Relaxed structures: P212121 BeO2H2(001) on I-42d AgInSe2(101)

4 cells of BeO2H2(001) on 2 of AgInSe2(101), with [110] along [010]; the film is strained by +4.7% and −3.9% in the plane and +0.5% along its normal. The learned potential PET-MAD placed the film on the substrate, for up to three pairs of terminations. DFT then relaxed up to 6 Å on each side of the interface, with the rest of the substrate held and the rest of the film rigid, and the same atoms of each slab alone.

The interface (20 Ag, 40 Be, 80 H, 20 In, 80 O and 40 Se atoms), relaxed in r2SCAN+rVV10:
280
Lattice="6.1283 0 0 0 13.278 0 0 0 60.48" pbc="T T F"
Se 4.161 1.218 7.779
Se 1.097 7.857 7.779
Ag 2.943 6.378 8.484
Ag 6.007 13.017 8.484
Ag 5.814 2.544 9.206
Ag 2.75 9.183 9.206
Se 4.758 5.061 9.55
Se 1.694 11.7 9.55
In 3.163 0.571 10.047
In 0.099 7.21 10.047
Se 1.633 2.544 10.874
Se 4.698 9.183 10.874
In 3.084 4.623 11.51
In 0.02 11.262 11.51
Se 1.527 6.586 12.153
Se 4.592 13.225 12.153
Ag 0 1.964 12.864
Ag 3.064 8.603 12.864
Se 4.564 3.978 13.543
Se 1.5 10.617 13.543
Ag 0 5.991 14.223
Ag 3.064 12.63 14.223
Se 1.532 1.38 14.931
Se 4.596 8.019 14.931
In 3.064 3.378 15.582
In 0 10.017 15.582
Se 1.565 5.392 16.262
Se 4.629 12.031 16.262
In 0 0.766 16.941
In 3.064 7.405 16.941
Se 4.596 2.764 17.592
Se 1.532 9.403 17.592
Ag 0 4.793 18.3
Ag 3.064 11.432 18.3
Se 1.5 0.167 18.98
Se 4.564 6.806 18.98
Ag 3.064 2.18 19.659
Ag 0 8.819 19.659
Se 1.532 4.209 20.368
Se 4.596 10.848 20.368
In 3.064 6.207 21.018
In 0 12.846 21.018
Se 4.629 1.581 21.698
Se 1.565 8.22 21.698
In 0 3.595 22.378
In 3.064 10.234 22.378
Se 4.596 5.593 23.028
Se 1.532 12.232 23.028
Ag 3.064 0.982 23.737
Ag 0 7.621 23.737
Se 1.5 2.995 24.416
Se 4.564 9.634 24.416
Ag 3.064 5.009 25.096
Ag 0 11.648 25.096
Se 4.596 0.398 25.804
Se 1.532 7.037 25.804
In 0 2.396 26.455
In 3.064 9.035 26.455
Se 4.629 4.41 27.135
Se 1.565 11.049 27.135
In 0 6.423 27.814
In 3.064 13.062 27.814
Se 1.532 1.782 28.465
Se 4.596 8.421 28.465
Ag 3.072 3.813 29.202
Ag 0.043 10.426 29.243
Se 4.618 12.495 29.787
Se 1.486 5.825 29.861
Ag 0.167 1.119 30.628
Ag 3.348 7.526 30.631
Se 1.836 9.747 31.068
Se 4.687 3.171 31.193
In 3.072 11.965 31.809
In 0.05 5.178 31.934
In 5.84 9.369 32.404
Se 1.567 0.53 32.748
Se 4.679 7.144 32.851
In 3.03 2.615 33.098
Se 4.882 11.396 33.537
Se 1.675 4.635 33.833
O 4.159 2.407 34.924
H 4.888 3.042 35.011
H 3.595 10.024 35.036
H 0.273 13.126 34.966
H 6.059 6.67 35.093
O 0.451 6.578 35.897
O 0.598 13.129 35.871
O 3.454 9.797 35.963
H 2.087 0.624 36.153
Be 4.086 1.572 36.248
H 2.016 7.336 36.202
Be 0.768 5.129 36.344
H 5.049 10.714 36.346
H 2.845 4.596 36.444
Be 3.818 8.462 36.59
Be 0.808 11.789 36.588
O 2.913 0.75 36.672
O 2.873 7.288 36.668
O 5.938 10.666 36.736
H 6.009 1.049 36.77
O 5.73 4.226 36.825
H 5.788 7.624 36.838
H 2.741 10.947 36.791
O 2.16 4.848 37.075
O 5.311 1.621 37.183
H 5.063 4.841 37.203
O 5.165 8.22 37.338
O 2.161 11.572 37.312
Be 5.815 2.972 37.921
Be 2.743 6.202 37.853
Be 5.847 9.561 37.931
Be 2.805 12.927 37.907
H 1.797 3.348 38.176
H 4.856 0.113 38.343
H 4.741 6.704 38.322
H 1.751 10.041 38.334
O 4.224 5.882 38.42
O 1.131 2.755 38.546
O 1.173 9.282 38.504
O 4.237 12.676 38.539
O 1.73 0.14 39.017
O 1.752 6.678 39.035
O 4.788 3.367 39.098
O 4.822 10.062 39.083
H 4.009 2.82 39.33
H 0.977 6.142 39.296
H 4.049 9.514 39.316
H 0.991 12.841 39.284
Be 1.516 1.619 39.623
Be 1.53 8.21 39.624
Be 4.593 11.561 39.637
Be 4.583 4.869 39.657
H 5.661 2.046 40.317
H 2.597 5.366 40.317
H 5.661 8.685 40.317
H 2.597 12.005 40.317
O 2.836 2.129 40.403
O 5.9 5.448 40.403
O 2.836 8.768 40.403
O 5.9 12.087 40.403
O 0.247 1.494 40.682
O 3.311 4.813 40.682
O 0.247 8.133 40.682
O 3.311 11.452 40.682
H 3.41 1.452 40.816
H 0.346 4.772 40.816
H 3.41 8.091 40.816
H 0.346 11.411 40.816
Be 5.886 0.119 41.414
Be 2.822 3.439 41.414
Be 5.886 6.758 41.414
Be 2.822 10.078 41.414
H 0.784 2.96 41.819
H 3.849 6.279 41.819
H 0.784 9.599 41.819
H 3.849 12.918 41.819
O 4.386 0.436 41.95
O 1.322 3.755 41.95
O 4.386 7.075 41.95
O 1.322 10.394 41.95
O 3.803 3.017 42.633
O 0.739 6.336 42.633
O 3.803 9.656 42.633
O 0.739 12.975 42.633
H 1.548 0.204 42.845
H 4.612 3.523 42.845
H 1.548 6.842 42.845
H 4.612 10.162 42.845
Be 4.046 1.487 43.17
Be 0.982 4.807 43.17
Be 4.046 8.126 43.17
Be 0.982 11.445 43.17
H 6.047 0.992 43.811
H 2.983 4.312 43.811
H 6.047 7.631 43.811
H 2.983 10.951 43.811
O 2.74 0.919 43.909
O 5.804 4.238 43.909
O 2.74 7.558 43.909
O 5.804 10.877 43.909
O 5.334 1.544 44.178
O 2.27 4.864 44.178
O 5.334 8.183 44.178
O 2.27 11.503 44.178
H 2.167 1.596 44.323
H 5.232 4.915 44.323
H 2.167 8.235 44.323
H 5.232 11.555 44.323
Be 5.822 2.92 44.907
Be 2.758 6.239 44.907
Be 5.822 9.559 44.907
Be 2.758 12.878 44.907
H 4.799 0.079 45.315
H 1.734 3.399 45.315
H 4.799 6.718 45.315
H 1.734 10.038 45.315
O 1.195 2.603 45.439
O 4.259 5.923 45.439
O 1.195 9.242 45.439
O 4.259 12.562 45.439
O 1.771 0.022 46.124
O 4.835 3.341 46.124
O 1.771 6.661 46.124
O 4.835 9.98 46.124
H 4.022 2.84 46.327
H 0.958 6.159 46.327
H 4.022 9.479 46.327
H 0.958 12.798 46.327
Be 1.531 1.553 46.661
Be 4.595 4.872 46.661
Be 1.531 8.191 46.661
Be 4.595 11.511 46.661
H 5.661 2.046 47.309
H 2.597 5.366 47.309
H 5.661 8.685 47.309
H 2.597 12.005 47.309
O 2.836 2.129 47.395
O 5.9 5.448 47.395
O 2.836 8.768 47.395
O 5.9 12.087 47.395
O 0.247 1.494 47.675
O 3.311 4.813 47.675
O 0.247 8.133 47.675
O 3.311 11.452 47.675
H 3.41 1.452 47.808
H 0.346 4.772 47.808
H 3.41 8.091 47.808
H 0.346 11.411 47.808
Be 5.891 0.124 48.399
Be 2.827 3.443 48.399
Be 5.891 6.763 48.399
Be 2.827 10.082 48.399
H 0.778 2.946 48.832
H 3.842 6.266 48.832
H 0.778 9.585 48.832
H 3.842 12.905 48.832
O 4.384 0.427 48.94
O 1.32 3.746 48.94
O 4.384 7.066 48.94
O 1.32 10.385 48.94
O 3.833 3.011 49.607
O 0.769 6.33 49.607
O 3.833 9.65 49.607
O 0.769 12.969 49.607
H 1.522 0.264 49.831
H 4.586 3.584 49.831
H 1.522 6.903 49.831
H 4.586 10.223 49.831
Be 4.118 1.512 50.15
Be 1.054 4.831 50.15
Be 4.118 8.151 50.15
Be 1.054 11.47 50.15
H 6.001 0.799 50.883
H 2.937 4.118 50.883
H 6.001 7.438 50.883
H 2.937 10.757 50.883
O 2.884 0.897 51.009
O 5.505 1.624 51
O 5.948 4.217 51.009
O 2.441 4.944 51
O 2.884 7.536 51.009
O 5.505 8.263 51
O 5.948 10.856 51.009
O 2.441 11.583 51
H 2.378 1.541 51.598
Be 0.194 2.808 51.559
H 5.442 4.861 51.598
Be 3.259 6.128 51.559
H 2.378 8.18 51.598
Be 0.194 9.447 51.559
H 5.442 11.5 51.598
Be 3.259 12.767 51.559
O 1.413 2.488 52.383
O 4.478 5.808 52.383
O 1.413 9.127 52.383
O 4.478 12.447 52.383
H 1.896 3.243 52.726
H 4.96 6.562 52.726
H 1.896 9.882 52.726
H 4.96 13.201 52.726

The strained slab of P212121 BeO2H2(001) alone (40 Be, 80 H and 80 O atoms), relaxed in r2SCAN+rVV10:
200
Lattice="6.1283 0 0 0 13.278 0 0 0 30.72" pbc="T T F"
H 6.019 6.455 6.532
H 2.901 9.731 6.606
H 5.959 13.069 6.595
H 4.32 3.638 7.084
O 3.503 3.143 7.217
O 0.554 6.474 7.223
O 3.591 9.75 7.27
O 0.521 13.082 7.26
H 2.062 0.709 7.625
H 2.08 7.255 7.574
H 5.126 10.6 7.614
Be 3.859 1.865 7.952
Be 0.799 5.167 7.989
Be 3.858 8.439 8.005
Be 0.796 11.775 7.993
O 2.888 0.72 8.136
H 2.738 4.219 8.055
O 2.91 7.272 8.085
O 5.969 10.61 8.102
H 5.876 1.047 8.218
H 5.842 7.645 8.249
H 2.789 10.977 8.251
O 5.762 4.273 8.389
O 5.245 1.667 8.644
O 2.171 4.848 8.615
H 5.044 4.847 8.733
O 2.157 11.562 8.724
O 5.207 8.202 8.754
Be 2.782 6.178 9.292
Be 5.823 2.969 9.404
Be 5.856 9.565 9.356
Be 2.793 12.92 9.352
H 1.76 3.407 9.724
H 4.84 0.115 9.781
H 4.776 6.709 9.813
H 1.754 10.056 9.794
O 4.245 5.899 9.905
O 1.147 2.704 9.984
O 1.17 9.303 9.965
O 4.235 12.666 9.978
O 1.74 0.106 10.497
O 1.761 6.706 10.46
O 4.806 10.068 10.487
O 4.804 3.361 10.598
H 1.004 6.153 10.734
H 4.048 9.512 10.748
H 4.019 2.821 10.824
H 0.987 12.82 10.755
Be 1.523 1.598 11.084
Be 4.592 4.868 11.128
Be 1.536 8.215 11.075
Be 4.594 11.561 11.085
H 5.666 2.041 11.775
H 2.602 5.361 11.775
H 5.666 8.68 11.775
H 2.602 12 11.775
O 2.841 2.124 11.861
O 5.905 5.443 11.861
O 2.841 8.763 11.861
O 5.905 12.082 11.861
O 0.252 1.489 12.141
O 3.316 4.808 12.141
O 0.252 8.128 12.141
O 3.316 11.447 12.141
H 3.416 1.447 12.274
H 0.352 4.767 12.274
H 3.416 8.086 12.274
H 0.352 11.406 12.274
Be 5.892 0.114 12.872
Be 2.827 3.434 12.872
Be 5.892 6.753 12.872
Be 2.827 10.073 12.872
H 0.79 2.955 13.278
H 3.854 6.274 13.278
H 0.79 9.594 13.278
H 3.854 12.913 13.278
O 4.391 0.431 13.408
O 1.327 3.75 13.408
O 4.391 7.07 13.408
O 1.327 10.389 13.408
O 3.808 3.012 14.092
O 0.744 6.331 14.092
O 3.808 9.651 14.092
O 0.744 12.97 14.092
H 1.553 0.199 14.303
H 4.617 3.518 14.303
H 1.553 6.837 14.303
H 4.617 10.157 14.303
Be 4.051 1.482 14.628
Be 0.987 4.802 14.628
Be 4.051 8.121 14.628
Be 0.987 11.441 14.628
H 6.053 0.987 15.269
H 2.989 4.307 15.269
H 6.053 7.626 15.269
H 2.989 10.946 15.269
O 2.746 0.914 15.367
O 5.81 4.233 15.367
O 2.746 7.553 15.367
O 5.81 10.872 15.367
O 5.34 1.539 15.636
O 2.276 4.859 15.636
O 5.34 8.178 15.636
O 2.276 11.498 15.636
H 2.173 1.591 15.781
H 5.237 4.911 15.781
H 2.173 8.23 15.781
H 5.237 11.55 15.781
Be 5.827 2.914 16.365
Be 2.763 6.234 16.365
Be 5.827 9.553 16.365
Be 2.763 12.873 16.365
H 4.804 0.074 16.773
H 1.74 3.394 16.773
H 4.804 6.713 16.773
H 1.74 10.033 16.773
O 1.2 2.598 16.898
O 4.264 5.918 16.898
O 1.2 9.237 16.898
O 4.264 12.557 16.898
O 1.776 0.017 17.582
O 4.841 3.336 17.582
O 1.776 6.656 17.582
O 4.841 9.975 17.582
H 4.028 2.835 17.785
H 0.964 6.154 17.785
H 4.028 9.474 17.785
H 0.964 12.793 17.785
Be 1.536 1.548 18.119
Be 4.601 4.867 18.119
Be 1.536 8.186 18.119
Be 4.601 11.506 18.119
H 5.666 2.041 18.767
H 2.602 5.361 18.767
H 5.666 8.68 18.767
H 2.602 12 18.767
O 2.841 2.124 18.854
O 5.905 5.443 18.854
O 2.841 8.763 18.854
O 5.905 12.082 18.854
O 0.252 1.489 19.133
O 3.316 4.808 19.133
O 0.252 8.128 19.133
O 3.316 11.447 19.133
H 3.416 1.447 19.266
H 0.352 4.767 19.266
H 3.416 8.086 19.266
H 0.352 11.406 19.266
Be 5.896 0.119 19.857
Be 2.832 3.438 19.857
Be 5.896 6.758 19.857
Be 2.832 10.077 19.857
H 0.783 2.941 20.291
H 3.847 6.261 20.291
H 0.783 9.58 20.291
H 3.847 12.9 20.291
O 4.389 0.422 20.398
O 1.325 3.741 20.398
O 4.389 7.061 20.398
O 1.325 10.38 20.398
O 3.838 3.006 21.065
O 0.774 6.325 21.065
O 3.838 9.645 21.065
O 0.774 12.964 21.065
H 1.527 0.259 21.289
H 4.592 3.579 21.289
H 1.527 6.898 21.289
H 4.592 10.218 21.289
Be 4.123 1.507 21.609
Be 1.059 4.826 21.609
Be 4.123 8.146 21.609
Be 1.059 11.465 21.609
H 6.006 0.794 22.341
H 2.942 4.113 22.341
H 6.006 7.433 22.341
H 2.942 10.752 22.341
O 2.889 0.892 22.467
O 5.511 1.619 22.459
O 5.953 4.212 22.467
O 2.446 4.939 22.459
O 2.889 7.531 22.467
O 5.511 8.258 22.459
O 5.953 10.851 22.467
O 2.446 11.578 22.459
Be 0.2 2.803 23.018
Be 3.264 6.123 23.018
Be 0.2 9.442 23.018
Be 3.264 12.762 23.018
H 2.384 1.536 23.056
H 5.448 4.856 23.056
H 2.384 8.175 23.056
H 5.448 11.495 23.056
O 1.419 2.483 23.841
O 4.483 5.803 23.841
O 1.419 9.122 23.841
O 4.483 12.442 23.841
H 1.901 3.238 24.185
H 4.965 6.557 24.185
H 1.901 9.877 24.185
H 4.965 13.196 24.185

The interface (20 Ag, 40 Be, 80 H, 20 In, 80 O and 40 Se atoms), relaxed in r2SCAN+rVV10:
280
Lattice="6.1283 0 0 0 13.278 0 0 0 60.48" pbc="T T F"
Se 4.161 1.218 7.568
Se 1.097 7.857 7.568
Ag 2.943 6.378 8.273
Ag 6.007 13.017 8.273
Ag 5.814 2.544 8.995
Ag 2.75 9.183 8.995
Se 4.758 5.061 9.338
Se 1.694 11.7 9.338
In 3.163 0.571 9.836
In 0.099 7.21 9.836
Se 1.633 2.544 10.662
Se 4.698 9.183 10.662
In 3.084 4.623 11.299
In 0.02 11.262 11.299
Se 1.527 6.586 11.941
Se 4.592 13.225 11.941
Ag 0 1.964 12.652
Ag 3.064 8.603 12.652
Se 4.564 3.978 13.332
Se 1.5 10.617 13.332
Ag 0 5.991 14.011
Ag 3.064 12.63 14.011
Se 1.532 1.38 14.72
Se 4.596 8.019 14.72
In 3.064 3.378 15.37
In 0 10.017 15.37
Se 1.565 5.392 16.05
Se 4.629 12.031 16.05
In 0 0.766 16.73
In 3.064 7.405 16.73
Se 4.596 2.764 17.38
Se 1.532 9.403 17.38
Ag 0 4.793 18.089
Ag 3.064 11.432 18.089
Se 1.5 0.167 18.768
Se 4.564 6.806 18.768
Ag 3.064 2.18 19.448
Ag 0 8.819 19.448
Se 1.532 4.209 20.156
Se 4.596 10.848 20.156
In 3.064 6.207 20.807
In 0 12.846 20.807
Se 4.629 1.581 21.487
Se 1.565 8.22 21.487
In 0 3.595 22.166
In 3.064 10.234 22.166
Se 4.596 5.593 22.817
Se 1.532 12.232 22.817
Ag 3.064 0.982 23.525
Ag 0 7.621 23.525
Se 1.5 2.995 24.205
Se 4.564 9.634 24.205
Ag 3.064 5.009 24.884
Ag 0 11.648 24.884
Se 4.596 0.398 25.593
Se 1.532 7.037 25.593
In 0 2.396 26.244
In 3.064 9.035 26.244
Se 4.629 4.41 26.923
Se 1.565 11.049 26.923
In 0 6.423 27.603
In 3.064 13.062 27.603
Se 1.532 1.782 28.253
Se 4.596 8.421 28.253
Ag 6.031 10.526 28.912
Ag 3.137 3.775 29.044
Se 1.548 5.821 29.562
Se 4.505 12.511 29.718
Ag 0.339 0.883 30.432
Ag 3.064 7.854 30.362
Se 4.881 3.051 30.892
Se 1.506 9.913 30.937
In 0.029 5.252 31.604
In 3.055 11.852 31.784
In 2.757 2.74 32.262
Se 4.6 7.131 32.373
Se 1.571 0.526 32.699
In 6.003 9.225 32.808
Se 1.924 4.862 33.3
Se 4.307 10.863 33.8
H 2.049 9.323 34.256
O 1.168 8.991 34.506
H 3.947 6.948 34.635
H 0.653 3.65 34.732
H 4.54 0.686 35.067
O 0.192 3.176 35.443
O 3.544 6.732 35.487
O 3.854 0.244 35.576
H 0.304 11.963 35.882
Be 1.286 8.561 35.997
Be 4.288 12.163 36.123
H 3.099 1.453 36.167
Be 1.049 2.214 36.212
H 6.073 4.601 36.248
Be 4.184 5.585 36.225
H 3.243 8.066 36.218
O 2.564 2.256 36.455
O 5.701 5.493 36.48
O 2.673 8.804 36.599
O 5.793 11.982 36.6
O 0.194 8.057 36.966
O 3.307 11.413 37.09
O 0.207 1.338 37.178
O 3.28 4.76 37.178
H 5.528 8.586 37.174
H 5.465 1.776 37.263
H 2.429 5.226 37.306
H 2.502 11.919 37.319
Be 3.045 3.214 37.636
Be 0.002 6.535 37.61
Be 3.105 9.883 37.671
Be 0.02 13.124 37.729
O 4.346 2.64 38.404
O 1.294 6.023 38.423
O 4.417 9.348 38.429
H 1.103 9.461 38.404
H 1.056 2.763 38.515
H 4.145 6.104 38.476
O 1.35 12.641 38.459
H 4.13 12.708 38.475
O 1.795 3.342 38.749
H 4.911 3.355 38.746
O 4.88 6.693 38.704
O 1.834 9.992 38.75
H 1.878 0.085 38.85
H 1.855 6.731 38.791
H 4.974 10.049 38.816
O 4.876 13.243 38.786
Be 4.392 1.383 39.448
Be 1.322 4.73 39.445
Be 4.397 8.056 39.435
Be 1.334 11.353 39.459
H 2.376 1.921 39.88
H 5.421 5.226 39.883
H 2.356 8.545 39.87
H 5.423 11.869 39.878
O 2.886 1.099 39.991
O 5.95 4.419 39.991
O 2.886 7.738 39.991
O 5.95 11.058 39.991
O 5.374 1.837 40.676
O 2.31 5.157 40.676
O 5.374 8.476 40.676
O 2.31 11.796 40.676
H 0.059 1.336 40.879
H 3.123 4.655 40.879
H 0.059 7.975 40.879
H 3.123 11.294 40.879
Be 2.55 0.049 41.213
Be 5.614 3.368 41.213
Be 2.55 6.688 41.213
Be 5.614 10.007 41.213
H 4.549 0.542 41.861
O 1.245 0.625 41.947
H 1.485 3.862 41.861
O 4.309 3.944 41.947
H 4.549 7.182 41.861
O 1.245 7.264 41.947
H 1.485 10.501 41.861
O 4.309 10.583 41.947
O 0.77 3.309 42.226
O 3.834 6.629 42.226
O 0.77 9.948 42.226
O 3.834 13.268 42.226
H 3.735 3.268 42.359
H 0.671 6.587 42.359
H 3.735 9.907 42.359
H 0.671 13.226 42.359
Be 1.259 1.935 42.957
Be 4.323 5.254 42.957
Be 1.259 8.574 42.957
Be 4.323 11.893 42.957
H 3.297 1.456 43.363
H 0.233 4.775 43.363
H 3.297 8.095 43.363
H 0.233 11.414 43.363
O 2.759 2.252 43.494
O 5.823 5.571 43.494
O 2.759 8.89 43.494
O 5.823 12.21 43.494
O 0.278 1.513 44.177
O 3.342 4.832 44.177
O 0.278 8.152 44.177
O 3.342 11.471 44.177
H 5.598 2.019 44.388
H 2.534 5.338 44.388
H 5.598 8.658 44.388
H 2.534 11.978 44.388
Be 3.099 3.303 44.713
Be 0.035 6.622 44.713
Be 3.099 9.942 44.713
Be 0.035 13.261 44.713
H 1.098 2.808 45.354
H 4.162 6.127 45.354
H 1.098 9.447 45.354
H 4.162 12.766 45.354
O 4.405 2.734 45.452
O 1.341 6.054 45.452
O 4.405 9.373 45.452
O 1.341 12.693 45.452
O 4.875 0.041 45.722
O 1.811 3.36 45.722
O 4.875 6.679 45.722
O 1.811 9.999 45.722
H 1.914 0.092 45.866
H 4.978 3.412 45.866
H 1.914 6.731 45.866
H 4.978 10.051 45.866
Be 4.387 1.416 46.451
Be 1.323 4.735 46.451
Be 4.387 8.055 46.451
Be 1.323 11.374 46.451
H 2.347 1.895 46.859
H 5.411 5.214 46.859
H 2.347 8.534 46.859
H 5.411 11.853 46.859
O 2.886 1.099 46.983
O 5.95 4.419 46.983
O 2.886 7.738 46.983
O 5.95 11.058 46.983
O 5.374 1.837 47.668
O 2.31 5.157 47.668
O 5.374 8.476 47.668
O 2.31 11.796 47.668
H 0.059 1.336 47.871
H 3.123 4.655 47.871
H 0.059 7.975 47.871
H 3.123 11.294 47.871
Be 2.567 0.042 48.199
Be 5.631 3.362 48.199
Be 2.567 6.681 48.199
Be 5.631 10.001 48.199
O 1.251 0.598 48.944
O 4.315 3.917 48.944
O 1.251 7.237 48.944
O 4.315 10.556 48.944
H 4.535 0.544 48.982
H 1.471 3.863 48.982
H 4.535 7.183 48.982
H 1.471 10.502 48.982
H 3.751 3.186 49.241
O 0.757 3.261 49.237
H 0.687 6.505 49.241
O 3.821 6.58 49.237
H 3.751 9.825 49.241
O 0.757 9.9 49.237
H 0.687 13.144 49.241
O 3.821 13.219 49.237
Be 1.177 1.897 49.99
Be 4.241 5.216 49.99
Be 1.177 8.536 49.99
Be 4.241 11.855 49.99
H 3.175 1.29 50.51
H 0.111 4.61 50.51
H 3.175 7.93 50.51
H 0.111 11.249 50.51
O 2.699 2.134 50.576
O 5.763 5.454 50.576
O 2.699 8.773 50.576
O 5.763 12.092 50.576
O 0.086 1.381 51.063
O 3.151 4.701 51.063
O 0.086 8.02 51.063
O 3.151 11.34 51.063
Be 3.389 3.226 51.467
Be 0.324 6.545 51.467
Be 3.389 9.865 51.467
Be 0.324 13.184 51.467
H 5.613 1.969 51.599
H 2.549 5.289 51.599
H 5.613 8.608 51.599
H 2.549 11.928 51.599
O 4.475 2.767 52.401
O 1.411 6.087 52.401
O 4.475 9.406 52.401
O 1.411 12.726 52.401
H 1.827 0.137 52.92
H 4.891 3.456 52.92
H 1.827 6.776 52.92
H 4.891 10.095 52.92

The strained slab of P212121 BeO2H2(001) alone (40 Be, 80 H and 80 O atoms), relaxed in r2SCAN+rVV10:
200
Lattice="6.1283 0 0 0 13.278 0 0 0 32" pbc="T T F"
H 4.308 0.467 6.939
H 1.246 3.788 6.941
H 4.307 7.104 6.939
H 1.245 10.423 6.943
O 3.651 0.045 7.499
O 0.589 3.365 7.5
O 3.65 6.682 7.499
O 0.589 10 7.503
H 3.123 1.332 8.302
Be 1.149 2.232 8.324
H 0.056 4.648 8.302
Be 4.212 5.55 8.322
H 3.123 7.968 8.305
Be 1.149 8.867 8.328
H 0.058 11.291 8.301
Be 4.213 12.191 8.323
O 2.644 2.129 8.662
O 5.706 5.446 8.662
O 2.644 8.766 8.666
O 5.708 12.088 8.662
O 0.182 1.4 9.206
O 3.246 4.718 9.206
O 0.183 8.035 9.21
O 3.248 11.357 9.206
H 5.473 1.874 9.382
H 2.41 5.193 9.382
H 5.474 8.509 9.387
H 2.412 11.832 9.383
Be 3.081 3.191 9.768
Be 0.015 6.507 9.768
Be 3.08 9.83 9.769
Be 0.015 13.151 9.767
O 4.385 2.683 10.552
H 1.069 2.766 10.621
O 1.32 6.002 10.553
H 4.132 6.085 10.622
O 4.384 9.321 10.552
H 1.067 9.404 10.622
O 1.318 12.642 10.553
H 4.132 12.725 10.622
O 4.877 0.014 10.865
H 1.871 0.079 10.919
O 1.814 3.332 10.865
H 4.938 3.398 10.918
H 1.873 6.716 10.92
O 4.877 6.652 10.865
O 1.812 9.971 10.865
H 4.937 10.037 10.919
Be 4.396 1.398 11.565
Be 1.332 4.716 11.566
Be 4.396 8.036 11.565
Be 1.332 11.356 11.565
H 2.372 1.91 12.001
H 5.435 5.229 12.002
H 2.372 8.549 12.001
H 5.435 11.868 12.001
O 2.891 1.094 12.108
O 5.955 4.414 12.108
O 2.891 7.733 12.108
O 5.955 11.053 12.108
O 5.378 1.832 12.793
O 2.314 5.152 12.793
O 5.378 8.471 12.793
O 2.314 11.79 12.793
H 0.063 1.331 12.996
H 3.127 4.65 12.996
H 0.063 7.97 12.996
H 3.127 11.289 12.996
Be 2.554 0.044 13.33
Be 5.618 3.363 13.33
Be 2.554 6.682 13.33
Be 5.618 10.002 13.33
H 4.553 0.537 13.978
H 1.489 3.857 13.978
H 4.553 7.176 13.978
H 1.489 10.496 13.978
O 1.25 0.62 14.065
O 4.314 3.939 14.065
O 1.25 7.259 14.065
O 4.314 10.578 14.065
O 0.774 3.304 14.344
O 3.839 6.624 14.344
O 0.774 9.943 14.344
O 3.839 13.263 14.344
H 3.739 3.263 14.477
H 0.675 6.582 14.477
H 3.739 9.902 14.477
H 0.675 13.221 14.477
Be 1.263 1.93 15.075
Be 4.327 5.249 15.075
Be 1.263 8.569 15.075
Be 4.327 11.888 15.075
H 3.301 1.451 15.481
H 0.237 4.77 15.481
H 3.301 8.089 15.481
H 0.237 11.409 15.481
O 2.763 2.246 15.611
O 5.828 5.566 15.611
O 2.763 8.885 15.611
O 5.828 12.205 15.611
O 0.282 1.508 16.295
O 3.346 4.827 16.295
O 0.282 8.147 16.295
O 3.346 11.466 16.295
H 5.602 2.014 16.506
H 2.538 5.333 16.506
H 5.602 8.653 16.506
H 2.538 11.972 16.506
Be 3.104 3.298 16.831
Be 0.04 6.617 16.831
Be 3.104 9.937 16.831
Be 0.04 13.256 16.831
H 1.102 2.803 17.472
H 4.166 6.122 17.472
H 1.102 9.442 17.472
H 4.166 12.761 17.472
O 4.409 2.729 17.57
O 1.345 6.049 17.57
O 4.409 9.368 17.57
O 1.345 12.688 17.57
O 4.88 0.035 17.84
O 1.815 3.355 17.84
O 4.88 6.674 17.84
O 1.815 9.994 17.84
H 1.918 0.087 17.984
H 4.982 3.407 17.984
H 1.918 6.726 17.984
H 4.982 10.046 17.984
Be 4.392 1.411 18.568
Be 1.328 4.73 18.568
Be 4.392 8.05 18.568
Be 1.328 11.369 18.568
H 2.351 1.89 18.977
H 5.415 5.209 18.977
H 2.351 8.529 18.977
H 5.415 11.848 18.977
O 2.891 1.094 19.101
O 5.955 4.414 19.101
O 2.891 7.733 19.101
O 5.955 11.053 19.101
O 5.378 1.832 19.786
O 2.314 5.152 19.786
O 5.378 8.471 19.786
O 2.314 11.79 19.786
H 0.063 1.331 19.988
H 3.127 4.65 19.988
H 0.063 7.97 19.988
H 3.127 11.289 19.988
Be 2.571 0.037 20.317
Be 5.635 3.357 20.317
Be 2.571 6.676 20.317
Be 5.635 9.996 20.317
H 4.539 0.539 21.099
O 1.255 0.592 21.061
H 1.475 3.858 21.099
O 4.319 3.912 21.061
O 1.255 7.231 21.061
H 4.539 7.178 21.099
H 1.475 10.497 21.099
O 4.319 10.551 21.061
H 3.756 3.181 21.359
O 0.761 3.256 21.355
H 0.692 6.5 21.359
O 3.825 6.575 21.355
H 3.756 9.82 21.359
O 0.761 9.895 21.355
H 0.692 13.139 21.359
O 3.825 13.214 21.355
Be 1.181 1.892 22.108
Be 4.245 5.211 22.108
Be 1.181 8.531 22.108
Be 4.245 11.85 22.108
H 3.18 1.285 22.627
H 0.116 4.605 22.627
H 3.18 7.924 22.627
H 0.116 11.244 22.627
O 2.703 2.129 22.693
O 5.767 5.449 22.693
O 2.703 8.768 22.693
O 5.767 12.087 22.693
O 0.091 1.376 23.18
O 3.155 4.696 23.18
O 0.091 8.015 23.18
O 3.155 11.335 23.18
Be 3.393 3.221 23.585
Be 0.329 6.54 23.585
Be 3.393 9.86 23.585
Be 0.329 13.179 23.585
H 5.618 1.964 23.716
H 2.554 5.284 23.716
H 5.618 8.603 23.716
H 2.554 11.922 23.716
O 4.479 2.762 24.519
O 1.415 6.081 24.519
O 4.479 9.401 24.519
O 1.415 12.72 24.519
H 1.831 0.132 25.038
H 4.895 3.451 25.038
H 1.831 6.771 25.038
H 4.895 10.09 25.038
